Relaxed structures from a DFT study of an O vacancy near the interface of amorphous HfO2 on amorphous InGaZnO4

They can include metastable forms and reference structures, such as a clean host or a free molecule. Learned potentials proposed many of the starting structures, and made any amorphous part.

A periodic cell (Ga20Hf40In20O159Zn20), relaxed in r2SCAN:
259
Lattice="11 0 0 0 11 0 0 0 26.3517" pbc="T T T"
O 7.873 1.045 0.051
O 6.062 8.399 0.106
In 1.731 9.318 0.235
O 4.387 5.714 0.436
O 5.18 0.093 0.46
Ga 0.888 4.348 0.717
O 3.449 8.272 0.671
In 9.527 2.18 0.882
O 10.391 5.609 0.892
Zn 5.247 2.032 0.997
O 0.219 7.976 1.118
O 7.636 9.789 1.53
Zn 6.997 7.526 1.609
O 7.196 5.447 1.701
In 4.851 9.581 1.823
O 0.759 10.309 1.849
In 1.894 1.058 1.91
In 9.709 9.585 1.863
O 0.775 2.864 1.991
O 1.859 5.384 1.984
Zn 7.281 0.612 2.066
O 3.673 2.171 2.197
Ga 9.011 5.534 2.249
In 3.658 6.615 2.215
O 6.642 2.445 2.345
O 8.806 7.482 2.316
Ga 0.669 6.787 2.473
O 9.273 0.866 2.634
O 9.241 3.681 2.647
O 5.377 7.77 2.793
O 3.215 10.464 2.834
Zn 2.968 3.787 2.912
Zn 6.203 4.229 2.918
O 1.997 7.848 3.137
O 5.86 10.885 3.397
O 4.516 4.91 3.472
O 10.477 5.952 3.645
Ga 1.628 9.638 3.586
Zn 4.24 0.955 3.719
Zn 8.156 2.478 3.849
In 0.123 3.87 3.795
O 10.355 9.326 3.934
O 1.239 0.652 4.095
O 7.688 6.031 4.541
In 9.149 7.637 4.532
In 10.207 0.412 4.6
O 2.014 4.033 4.597
In 5.815 7.236 4.774
Ga 6.854 10.43 4.849
O 6.776 3.323 5.016
O 3.7 6.873 4.962
O 7.318 8.704 4.995
O 8.18 0.741 5.221
O 10.208 2.661 5.194
O 3.751 1.766 5.39
O 2.095 9.482 5.446
In 3.664 4.861 5.563
Ga 7.285 4.851 5.899
In 2.03 0.673 6.099
Zn 5.438 2.213 6.063
Ga 3.027 8.06 6.147
O 5.987 0.147 6.327
O 5.666 5.655 6.332
O 9.939 7.566 6.485
O 10.983 10.797 6.511
O 4.784 8.516 6.743
Zn 0.409 8.854 6.775
Ga 10.64 3.105 6.935
Ga 7.751 1.046 7.088
O 0.103 4.819 7.366
O 8.368 4.913 7.391
O 1.841 7.498 7.417
Ga 4.892 10.2 7.478
O 1.002 1.979 7.618
O 3.318 4.589 7.594
Ga 9.778 6.141 7.604
O 6.474 2.32 7.702
O 3.166 10.81 7.729
O 9.211 2.222 7.785
Zn 5.614 7.006 7.757
O 8.494 10.648 8.027
Zn 1.737 5.67 8.089
In 10.413 0.449 8.474
O 7.284 7.283 8.67
O 0.637 9.605 8.853
In 7.823 3.516 8.953
O 5.783 10.479 9.033
Zn 1.978 2.404 9.185
In 7.599 9.228 9.189
Ga 4.241 4.61 9.276
O 4.626 6.516 9.325
O 10.341 6.646 9.323
Ga 2.399 10.103 9.278
Zn 5.51 1.474 9.433
O 3.894 2.751 9.568
O 6.116 4.489 10.045
Ga 10.967 8.297 10.007
O 3.663 9.003 10.016
O 2.458 5.499 10.066
O 2.091 0.577 10.313
O 7.242 1.934 10.252
O 10.097 0.998 10.465
Ga 3.237 7.221 10.532
O 9.34 9.053 10.51
In 6.498 6.613 10.634
O 8.922 4.066 10.699
O 1.178 2.961 10.903
Ga 9.427 5.886 10.889
O 6.555 8.84 11.014
O 1.449 7.937 11.076
Ga 4.997 9.913 11.069
O 5.035 0.747 11.264
In 8.306 0.606 11.417
Zn 0.623 0.437 11.598
In 3.362 1.889 11.578
Ga 1.726 4.596 11.575
Zn 6.82 3.248 11.724
O 10.987 5.319 11.866
O 4.562 6.759 11.914
In 10.228 3.2 12.135
O 3.44 3.957 12.113
In 8.714 8.394 12.44
O 0.204 9.846 12.59
O 4.394 9.486 12.781
Ga 4.5 5.193 12.861
O 7.724 1.963 12.95
Ga 1.058 8.253 12.961
O 8.18 10.343 13.041
O 7.158 7.177 13.091
O 10.732 1.482 13.17
O 6.163 4.396 13.156
O 2.596 0.976 13.281
O 2.008 6.597 13.41
O 10.382 7.444 13.433
Zn 5.517 8.101 13.385
O 1.12 3.836 13.545
Zn 7.826 5.528 13.724
O 9.431 4.443 13.906
Zn 10.169 10.661 13.954
Hf 0.197 5.641 14.108
Zn 3.319 10.294 14.103
Hf 1.37 2.052 14.452
Hf 7.366 0.936 14.673
O 4.242 5.43 14.7
O 1.904 8.795 14.672
O 5.595 2.197 15.122
Hf 2.997 7.066 15.232
O 4.795 8.078 15.232
Hf 5.654 4.173 15.403
O 8.908 10.823 15.441
O 0.626 0.249 15.497
O 7.349 5.138 15.632
O 6.012 10.766 15.729
O 8.374 2.304 15.762
O 2.824 2.526 15.841
O 1.635 5.609 15.802
O 0.043 2.733 15.924
O 10.171 5.945 15.884
O 3.309 10.646 16.022
Hf 9.196 4.184 16.184
Hf 4.48 1.183 16.545
Hf 9.969 1.089 16.584
Hf 5.817 8.974 16.744
Hf 1.336 9.692 16.677
O 7.536 8.07 16.836
O 2.428 7.817 17.094
O 10.812 8.22 17.094
O 5.389 4.262 17.343
Hf 0.582 6.363 17.415
Hf 1.745 3.299 17.472
O 10.875 4.294 17.637
O 10.468 10.556 17.84
O 8.302 4.573 17.941
O 5.098 7.357 17.896
O 5.834 1.431 18.033
Hf 9.043 8.74 18.101
Hf 6.731 6.044 18.162
O 9.326 1.953 18.307
O 3.454 2.241 18.259
O 2.246 10.239 18.327
O 2.1 5.107 18.53
O 5.086 9.886 18.496
O 7.958 10.378 18.566
O 1.012 1.937 18.658
Hf 3.541 8.466 19.003
O 8.108 7.165 19.147
Hf 5.202 3.171 19.151
Hf 9.816 3.764 19.304
O 10.583 6.089 19.296
Hf 9.655 0.404 19.648
Hf 6.3 0.214 19.738
Hf 2.541 0.804 19.684
O 5.845 5.25 19.71
O 1.66 7.743 19.661
O 9.968 8.857 19.966
O 6.833 2.474 20.154
O 4.546 1.243 20.364
Hf 1.383 5.74 20.355
O 8.621 4.773 20.53
O 0.5 0.131 20.605
O 4.259 7.558 20.641
O 2.989 9.89 20.597
O 0.424 4.009 20.709
O 9.674 2.192 20.772
O 4.15 3.803 20.783
O 8.096 0.15 20.924
Hf 9.256 6.697 20.883
Hf 0.783 9.084 21.024
O 2.258 1.967 21.377
O 5.972 9.894 21.429
Hf 4.667 5.691 21.596
Hf 7.529 3.517 21.726
O 0.162 6.999 21.731
O 7.888 7.81 21.838
Hf 0.372 2.226 21.873
O 2.542 5.904 21.976
Hf 4.175 9.2 22.248
Hf 4.115 2.308 22.315
O 6.512 5.178 22.285
Hf 7.893 9.758 22.393
O 2.074 8.662 22.589
O 10.061 9.53 22.561
O 4.022 0.198 22.829
O 6.149 2.399 22.862
O 8.966 5.644 22.855
O 5.084 7.365 23.08
O 4.149 4.27 23.209
O 8.69 2.899 23.267
O 0.603 0.803 23.446
Hf 1.532 6.937 23.445
O 0.395 3.388 23.513
Hf 7.254 6.705 23.548
O 8.509 0.098 24.007
O 7.254 8.741 24.111
O 3.252 2.097 24.281
Hf 9.684 4.42 24.347
Hf 10.394 10.406 24.365
O 3.956 9.249 24.503
O 6.115 0.291 24.557
Hf 7.289 1.992 24.583
O 0.097 6.013 24.602
O 2.959 6.328 24.695
Hf 4.117 0.226 24.862
O 5.898 5.826 24.883
O 0.612 8.621 24.881
Hf 1.196 2.055 25
Hf 4.012 4.345 25.178
O 8.492 6.327 25.262
Hf 4.588 7.41 25.32
O 8.244 3.592 25.633
O 5.573 3.049 25.711
Hf 7.273 10.017 25.784
O 10.781 0.807 25.909
O 10.754 3.35 25.925
Hf 10.158 7.27 25.87
O 9.299 9.243 25.902
O 2.269 3.681 26.003
O 2.376 0.384 26.108
Zn 6.883 4.854 26.249

A periodic cell (Ga20Hf40In20O159Zn20, charge +1, net moment 1 μB), relaxed in r2SCAN:
259
Lattice="11 0 0 0 11 0 0 0 26.3517" pbc="T T T"
O 7.857 1.038 0.055
O 6.05 8.394 0.096
In 1.723 9.31 0.234
O 4.389 5.697 0.431
O 5.172 0.084 0.454
Ga 0.876 4.335 0.72
O 3.439 8.262 0.662
In 9.514 2.171 0.879
O 10.384 5.597 0.894
Zn 5.234 2.02 0.996
O 0.209 7.963 1.12
O 7.611 9.774 1.53
Zn 6.972 7.499 1.588
O 7.175 5.426 1.695
In 4.843 9.568 1.815
In 9.689 9.578 1.843
O 0.743 10.296 1.844
In 1.876 1.049 1.906
O 0.75 2.846 1.988
O 1.847 5.368 1.987
Zn 7.262 0.598 2.07
O 3.659 2.156 2.2
Ga 8.993 5.507 2.228
In 3.635 6.605 2.189
O 8.78 7.455 2.295
O 6.615 2.428 2.363
Ga 0.645 6.766 2.474
O 9.252 0.839 2.619
O 9.219 3.66 2.641
O 5.354 7.75 2.781
O 3.196 10.45 2.817
Zn 2.959 3.782 2.897
Zn 6.17 4.218 2.898
O 1.98 7.824 3.135
O 5.832 10.864 3.395
O 4.499 4.91 3.488
O 10.448 5.928 3.643
Ga 1.621 9.618 3.562
Zn 4.213 0.936 3.718
Zn 8.132 2.463 3.848
In 0.094 3.841 3.797
O 10.31 9.292 3.915
O 1.201 0.615 4.091
O 7.643 5.996 4.544
In 9.09 7.618 4.491
In 10.163 0.36 4.572
O 1.993 3.974 4.577
In 5.776 7.18 4.751
Ga 6.806 10.391 4.852
O 6.756 3.29 5.038
O 3.672 6.857 4.981
O 7.26 8.663 5.01
O 10.146 2.581 5.148
O 8.136 0.701 5.213
O 3.714 1.701 5.413
O 2.079 9.463 5.424
In 3.589 4.849 5.574
Ga 7.234 4.828 5.907
Zn 5.402 2.199 6.043
In 1.983 0.614 6.084
Ga 2.994 8.047 6.151
O 5.934 0.125 6.326
O 5.619 5.625 6.359
O 9.888 7.533 6.446
O 10.927 10.71 6.499
Zn 0.375 8.797 6.729
O 4.726 8.514 6.79
Ga 10.592 2.995 6.884
Ga 7.708 1.034 7.06
O 0.13 4.712 7.127
O 8.342 4.925 7.397
Ga 9.861 6.022 7.424
O 1.785 7.482 7.395
Ga 4.78 10.229 7.453
O 0.926 1.873 7.6
O 3.206 4.605 7.599
O 6.454 2.309 7.69
O 9.171 2.178 7.815
Zn 5.489 6.966 7.769
O 3.046 10.75 7.761
O 8.422 10.565 7.936
Zn 1.638 5.669 8.143
In 10.35 0.341 8.438
O 7.136 7.3 8.773
In 7.779 3.55 8.949
O 0.585 9.497 8.913
O 5.65 10.545 9.024
Zn 1.915 2.327 9.133
O 10.679 6.408 9.118
In 7.395 9.265 9.075
Ga 4.076 4.57 9.29
Zn 5.464 1.575 9.394
O 4.521 6.49 9.353
Ga 2.377 10.023 9.351
O 3.8 2.689 9.491
O 5.96 4.394 9.93
Ga 0.128 8.084 9.975
O 2.384 5.484 10.136
O 3.732 9.022 10.124
O 7.193 2.063 10.288
O 1.995 0.478 10.363
O 9.837 0.472 10.43
In 6.372 6.377 10.602
Ga 3.265 7.209 10.638
O 8.798 4.34 10.716
Ga 9.768 5.893 10.722
O 9.475 7.788 10.821
O 1.201 2.846 10.87
O 6.999 9.618 11.082
Ga 5.073 10.073 11.081
O 1.535 7.958 11.16
O 5.049 0.908 11.3
In 7.994 0.55 11.411
Zn 0.434 0.531 11.547
In 3.249 1.881 11.537
Ga 1.659 4.458 11.621
Zn 6.565 3.238 11.769
O 3.475 3.967 12.017
O 10.973 5.284 11.965
O 4.614 6.796 11.996
In 9.676 3.289 12.505
In 8.952 8.674 12.649
O 0.002 9.811 12.594
O 4.638 9.562 12.801
O 7.857 2.146 12.929
Ga 4.406 5.204 12.929
Ga 1.089 8.315 13.04
O 10.788 1.617 13.134
O 6.05 4.391 13.181
O 8.277 10.594 13.246
O 2.647 0.977 13.315
O 2.084 6.66 13.466
Zn 5.744 8.19 13.458
O 1.309 3.932 13.569
O 7.508 7.546 13.567
O 10.48 7.469 13.631
Zn 10.264 10.879 14.041
Zn 3.486 10.345 14.101
O 9.581 4.493 14.166
Hf 0.277 5.669 14.195
Hf 1.46 2.142 14.432
O 2.018 8.902 14.644
Hf 7.474 0.982 14.739
O 4.272 5.473 14.784
O 5.735 2.28 15.127
Zn 8.383 6.999 15.194
Hf 3.08 7.121 15.249
Hf 5.826 4.285 15.329
O 4.857 8.175 15.251
O 0.695 0.306 15.505
O 8.997 10.911 15.597
O 6.102 10.837 15.737
O 8.482 2.392 15.786
O 2.895 2.606 15.83
O 0.166 2.791 15.942
O 7.398 5.375 15.854
O 1.616 5.711 15.856
O 10.088 6.147 15.987
O 3.416 10.727 16.021
Hf 9.27 4.232 16.255
Hf 4.55 1.304 16.517
O 7.738 8.263 16.609
Hf 1.453 9.763 16.648
Hf 10.09 1.171 16.683
Hf 5.908 9.046 16.754
O 2.534 7.882 17.098
O 10.924 8.331 17.102
O 5.44 4.216 17.31
Hf 1.795 3.363 17.458
Hf 0.656 6.477 17.515
O 10.914 4.373 17.628
O 5.266 7.368 17.845
O 10.504 10.618 17.925
O 5.848 1.431 18.044
O 8.345 4.519 18.022
Hf 9.126 8.823 18.107
Hf 6.753 5.946 18.168
O 3.471 2.279 18.256
O 2.313 10.287 18.315
O 9.348 2.001 18.361
O 2.143 5.16 18.549
O 5.141 9.867 18.515
O 1.027 1.971 18.602
O 7.964 10.384 18.597
O 8.153 7.188 19.024
Hf 3.595 8.486 19.004
Hf 5.213 3.174 19.151
Hf 9.867 3.815 19.338
O 10.611 6.089 19.322
O 1.658 7.748 19.598
Hf 9.655 0.457 19.698
Hf 2.554 0.838 19.671
O 5.867 5.195 19.721
Hf 6.31 0.227 19.764
O 9.99 8.828 19.981
O 6.837 2.454 20.165
O 4.543 1.245 20.36
Hf 1.422 5.753 20.394
O 0.508 0.148 20.605
O 8.652 4.805 20.561
O 4.268 7.528 20.612
O 2.998 9.88 20.581
O 0.485 4.019 20.725
O 9.687 2.238 20.812
O 4.141 3.806 20.788
Hf 9.268 6.747 20.865
O 8.098 0.173 20.956
Hf 0.812 9.095 21.014
O 2.267 1.968 21.38
O 5.97 9.902 21.435
Hf 4.676 5.678 21.615
Hf 7.542 3.513 21.718
O 0.185 7.016 21.727
O 7.865 7.819 21.808
Hf 0.394 2.242 21.904
O 2.561 5.93 22.011
Hf 4.122 2.312 22.321
O 6.527 5.175 22.288
Hf 4.177 9.207 22.256
Hf 7.89 9.759 22.402
O 2.077 8.679 22.584
O 10.055 9.537 22.555
O 4.017 0.198 22.828
O 6.156 2.4 22.859
O 8.99 5.691 22.869
O 5.081 7.37 23.074
O 4.154 4.27 23.214
O 8.688 2.918 23.275
O 0.606 0.806 23.453
O 0.407 3.401 23.529
Hf 7.266 6.704 23.545
Hf 1.525 6.961 23.47
O 8.508 0.104 24.013
O 7.269 8.734 24.112
O 3.253 2.099 24.284
Hf 9.679 4.43 24.357
Hf 10.39 10.409 24.366
O 3.955 9.247 24.496
O 6.111 0.287 24.55
Hf 7.288 1.99 24.583
O 0.099 6.016 24.615
O 2.95 6.328 24.706
Hf 4.113 0.225 24.863
O 5.899 5.829 24.873
O 0.608 8.619 24.877
Hf 1.195 2.051 25.014
Hf 4.003 4.335 25.185
O 8.486 6.311 25.277
Hf 4.587 7.405 25.306
O 8.242 3.583 25.643
O 5.566 3.043 25.714
Hf 7.263 10.017 25.785
O 10.775 0.801 25.914
O 10.746 3.344 25.923
Hf 10.147 7.267 25.875
O 9.296 9.245 25.906
O 2.267 3.669 26.019
O 2.369 0.379 26.106
Zn 6.87 4.84 26.238

A periodic cell (Ga20Hf40In20O159Zn20, charge +1, net moment 1 μB), relaxed in r2SCAN:
259
Lattice="11 0 0 0 11 0 0 0 26.3517" pbc="T T T"
O 7.864 1.058 0.046
O 6.053 8.429 0.077
In 1.714 9.338 0.257
O 5.184 0.111 0.441
O 4.384 5.729 0.426
Ga 0.85 4.39 0.713
O 3.435 8.29 0.664
In 9.499 2.195 0.883
O 10.341 5.609 0.877
Zn 5.195 2.042 0.978
O 0.199 7.98 1.138
O 7.617 9.799 1.524
Zn 6.975 7.518 1.553
O 7.184 5.451 1.651
In 4.853 9.598 1.807
O 0.711 10.338 1.847
In 1.85 1.103 1.869
In 9.679 9.57 1.876
O 0.757 2.918 2.007
O 1.834 5.452 1.95
Zn 7.241 0.607 2.061
O 3.633 2.213 2.182
Ga 8.985 5.529 2.243
In 3.632 6.641 2.197
O 6.601 2.44 2.32
O 8.763 7.469 2.301
Ga 0.651 6.824 2.521
O 9.221 0.914 2.666
O 9.197 3.682 2.676
O 5.367 7.768 2.742
O 3.194 10.547 2.702
Zn 2.87 3.829 2.846
Zn 6.148 4.23 2.771
O 1.972 7.903 3.163
O 4.497 4.878 3.401
O 5.813 10.891 3.401
Ga 1.681 9.719 3.537
Zn 4.199 0.996 3.707
O 10.449 5.962 3.654
Zn 8.075 2.431 3.814
In 0.043 3.844 3.835
O 10.257 9.297 3.942
O 1.178 0.659 4.092
O 7.661 5.927 4.513
In 9.069 7.601 4.512
In 10.156 0.368 4.614
O 1.945 4.115 4.557
In 5.805 7.115 4.689
O 3.709 6.827 4.851
Ga 6.772 10.364 4.86
O 7.218 8.629 4.973
O 6.778 3.169 5.09
O 8.123 0.649 5.232
O 10.226 2.681 5.327
O 2.435 9.646 5.274
O 3.701 1.809 5.4
In 3.677 4.791 5.466
Ga 7.263 4.732 5.874
Ga 2.998 8.067 5.951
In 2.026 0.595 6.099
Zn 5.398 2.119 6.131
O 5.619 5.534 6.249
O 5.87 0.036 6.345
O 9.672 7.497 6.527
O 10.966 10.63 6.473
Zn 0.145 8.74 6.811
O 4.661 8.34 6.861
O 1.611 7.481 6.981
Ga 7.699 0.962 7.082
Ga 10.603 2.958 7.101
O 2.99 4.726 7.431
O 8.272 4.91 7.432
Zn 1.333 5.728 7.499
Ga 4.788 10.061 7.491
O 0.945 1.736 7.651
Zn 5.507 6.819 7.738
O 9.123 2.077 7.813
O 6.448 2.211 7.773
O 3.055 10.651 7.797
Ga 8.838 6.644 7.894
O 8.403 10.465 7.912
O 0.131 4.404 8.121
In 10.315 0.256 8.434
O 7.275 7.414 8.564
O 0.488 9.36 8.871
In 7.872 3.517 9.038
Ga 3.686 4.566 9.139
O 5.612 10.375 9.086
Zn 1.945 2.098 9.195
O 5.051 5.75 9.234
O 10.224 6.587 9.207
Ga 2.264 9.854 9.296
Zn 5.421 1.456 9.405
O 3.814 2.723 9.438
In 7.514 9.364 9.403
Ga 10.59 4.893 9.912
O 3.531 8.683 10.018
Ga 10.781 8.141 10.108
O 2.396 5.519 10.239
O 9.606 3.417 10.301
O 2.032 0.307 10.385
O 9.85 0.566 10.421
O 6.856 2.348 10.428
O 9.121 8.625 10.644
O 7.54 5.004 10.652
In 6.34 6.602 10.652
O 1.425 2.718 10.97
Ga 2.935 7.172 11.03
Ga 4.817 9.778 11.006
O 6.351 8.645 11.065
O 4.987 0.61 11.233
O 1.246 8.014 11.223
In 7.933 0.759 11.302
Zn 0.438 0.56 11.512
In 3.356 1.777 11.58
O 0.079 5.136 11.718
Ga 1.81 4.346 11.753
Zn 6.901 3.63 11.926
O 4.533 6.685 11.943
O 3.606 3.858 12.108
In 9.844 3.287 12.407
O 10.891 9.877 12.641
In 8.841 8.795 12.681
O 4.235 9.352 12.746
O 7.991 2.236 12.905
Ga 4.44 5.183 12.989
O 10.89 1.63 13.149
Ga 0.963 8.387 13.087
O 7.772 10.606 13.073
O 2.715 1.013 13.405
O 6.116 4.542 13.355
O 2.084 6.739 13.351
Zn 5.704 8.334 13.408
O 10.377 7.451 13.51
O 1.355 3.983 13.621
O 7.437 7.609 13.588
O 9.636 4.473 14.108
Hf 0.235 5.715 14.136
Zn 3.412 10.328 14.148
Zn 10.352 10.955 14.067
Hf 1.491 2.168 14.472
Hf 7.396 1.03 14.635
O 1.873 8.91 14.697
O 4.197 5.498 14.83
O 5.686 2.322 15.123
Zn 8.314 7.021 15.184
Hf 3.049 7.192 15.22
O 4.826 8.234 15.248
Hf 5.766 4.324 15.404
O 8.966 10.956 15.394
O 0.696 0.345 15.542
O 6.075 10.877 15.729
O 8.433 2.418 15.76
O 1.555 5.823 15.773
O 2.896 2.643 15.886
O 7.367 5.399 15.894
O 10.046 6.174 15.926
O 0.144 2.78 15.967
O 3.382 10.729 16.055
Hf 9.246 4.257 16.219
Hf 4.538 1.302 16.531
Hf 10.005 1.19 16.619
O 7.732 8.311 16.605
Hf 1.39 9.789 16.706
Hf 5.896 9.075 16.752
O 2.519 7.908 17.102
O 10.885 8.331 17.125
O 5.416 4.247 17.383
Hf 1.774 3.359 17.507
Hf 0.638 6.488 17.487
O 10.905 4.416 17.588
O 5.28 7.388 17.844
O 10.483 10.642 17.86
O 8.354 4.536 18.013
O 5.835 1.452 18.054
Hf 9.101 8.824 18.129
Hf 6.744 5.954 18.198
O 9.347 2.021 18.325
O 3.451 2.27 18.288
O 2.277 10.315 18.354
O 2.127 5.183 18.524
O 5.132 9.896 18.514
O 7.965 10.419 18.576
O 1.002 2.042 18.716
O 8.144 7.205 19.038
Hf 3.588 8.514 19.011
Hf 5.196 3.183 19.184
Hf 9.875 3.835 19.315
O 10.608 6.115 19.314
O 1.659 7.779 19.612
Hf 9.672 0.484 19.672
Hf 2.555 0.86 19.71
Hf 6.317 0.252 19.769
O 5.869 5.21 19.762
O 9.987 8.873 19.983
O 6.837 2.47 20.171
O 4.548 1.271 20.385
Hf 1.423 5.789 20.389
O 8.653 4.817 20.545
O 0.507 0.164 20.609
O 4.269 7.547 20.607
O 3.014 9.904 20.595
O 0.472 4.066 20.738
O 9.688 2.261 20.784
O 4.114 3.832 20.8
O 8.12 0.189 20.937
Hf 9.273 6.748 20.875
Hf 0.804 9.121 21.029
O 2.261 1.989 21.414
O 5.981 9.93 21.434
Hf 4.675 5.704 21.626
Hf 7.546 3.542 21.715
O 0.184 7.038 21.726
O 7.875 7.84 21.801
Hf 0.382 2.282 21.901
O 2.558 5.958 22.01
Hf 4.12 2.343 22.339
O 6.529 5.197 22.3
Hf 4.184 9.235 22.262
Hf 7.909 9.781 22.391
O 2.079 8.704 22.591
O 10.072 9.55 22.565
O 4.019 0.226 22.835
O 6.158 2.431 22.858
O 8.994 5.708 22.855
O 5.082 7.397 23.069
O 4.155 4.299 23.223
O 8.701 2.938 23.262
O 0.589 0.842 23.453
O 0.409 3.437 23.53
Hf 7.266 6.734 23.54
Hf 1.524 6.987 23.474
O 8.516 0.128 24.005
O 7.275 8.765 24.097
O 3.254 2.129 24.298
Hf 9.681 4.456 24.355
Hf 10.395 10.432 24.376
O 6.115 0.313 24.54
O 3.959 9.272 24.495
Hf 7.294 2.009 24.572
O 0.099 6.04 24.621
O 2.948 6.352 24.702
Hf 4.114 0.247 24.867
O 5.898 5.867 24.868
O 0.613 8.642 24.892
Hf 1.19 2.08 25.012
Hf 3.991 4.365 25.194
O 8.486 6.34 25.256
Hf 4.582 7.43 25.31
O 8.243 3.601 25.629
O 5.565 3.077 25.711
Hf 7.27 10.043 25.773
O 10.777 0.828 25.923
O 10.738 3.361 25.927
Hf 10.143 7.289 25.884
O 9.294 9.264 25.904
O 2.25 3.704 26.024
O 2.359 0.403 26.094
Zn 6.872 4.859 26.203
